Relaxed surfaces of Nb2O5 (C2)

Miller indices refer to the conventional cell with roughly a = 6.2 Å, b = 5.3 Å, c = 5.8 Å, beta = 118.6°. A slab's termination, or an adsorbate's site, needn't be the most stable one. Unless it was free, the lattice is the bulk crystal's, which may come from another functional.

A (001) slab (4 Nb and 10 O atoms), relaxed in r2SCAN:
14
Lattice="3.988 0 0 -0.6603 3.9329 0 0 0 24.5425" pbc="T T F"
O 2.531 1.455 7.253
Nb 2.81 2.044 8.814
O 0.665 2.733 8.923
O 3.41 0.084 9.68
O 1.842 1.65 10.6
Nb 0.735 3.777 10.777
O 0.078 0.668 12.068
O 1.164 3.123 12.475
Nb 0.794 0.353 13.766
O 2.501 1.092 13.942
O 0.696 2.38 14.863
O 3.763 0.111 15.62
Nb 2.729 2.112 15.728
O 2.194 1.74 17.289
